Ag2SiAs2 (I-42d)

The starting structure is a guess, made by putting other elements into another crystal's structure, and relaxing or resizing it with learned potentials.

How was it computed?
The geometry is from HSE06 (our DFT code, 420 eV cutoff) under symmetry constraints. Values from r2SCAN (our DFT code) follow a separate relaxation.

Computing times, on virtual CPUs of a shared AMD EPYC server
Method | k-points | One run
HSE06 (our DFT code) | 5×5×5 | 76 s on 4 CPUs
HSE06 (VASP) | 3×3×3 | not given
r2SCAN (our DFT code) | 5×5×5 | 59 s on 1 CPU
r2SCAN+D3(BJ)-ATM (our DFT code) | 5×5×5 | 68 s on 1 CPU
sX-LDA (VASP) | 3×3×3 | not given
One run is the wall time to compute the 10-atom cell from scratch, at fixed geometry with those k-points, plus any analysis of its bands, orbitals and charges, which differs between methods. Semilocal runs correct the energies, forces and stresses of HSE06 (VASP) for a coarse k-mesh, and a single run's time leaves them out.

Where are the atoms?
The crystal is tetragonal (I-42d). Its primitive cell in JSON:
{"lattice_angstrom": [[-3.4083, 3.4083, 4.4546], [3.4083, -3.4083, 4.4546], [3.4083, 3.4083, -4.4546]], "species": ["Si", "Si", "As", "As", "As", "As", "Ag", "Ag", "Ag", "Ag"], "fractional": [[0.0, 0.0, 0.0], [0.75, 0.25, 0.5], [0.375, 0.9514, 0.0764], [0.0486, 0.125, 0.4236], [0.875, 0.2986, 0.9236], [0.7014, 0.625, 0.5764], [0.375, 0.5675, 0.6925], [0.4325, 0.125, 0.8075], [0.875, 0.6825, 0.3075], [0.3175, 0.625, 0.1925]]}

What does the calculation predict?
Property | Method and value
Band gap (eV) | HSE06 gives 0.62, r2SCAN gives 0.35
Formation energy (eV/atom) | HSE06 gives −0.055, r2SCAN gives −0.016
Volume per atom (Å³) | HSE06 gives 20.70, r2SCAN gives 20.60
Harmonic-mean electron mass (m_e) | r2SCAN gives 0.216

In HSE06 the gap is nearly direct; the valence edge is mainly As p. Local-orbital LDA in the program CP2K disagrees on the band gap, giving 0.00 eV. vdW-DF3-opt2 typically makes a semiconductor's gap 1.2 eV too narrow. VdW-DF3-opt2 in the program Quantum ESPRESSO disagrees on the band gap, giving 0.00 eV.

What is known of its stability?
At 0 K, PBEsol in our DFT code finds it unstable, with imaginary vibration at the zone centre (down to 50i cm⁻¹).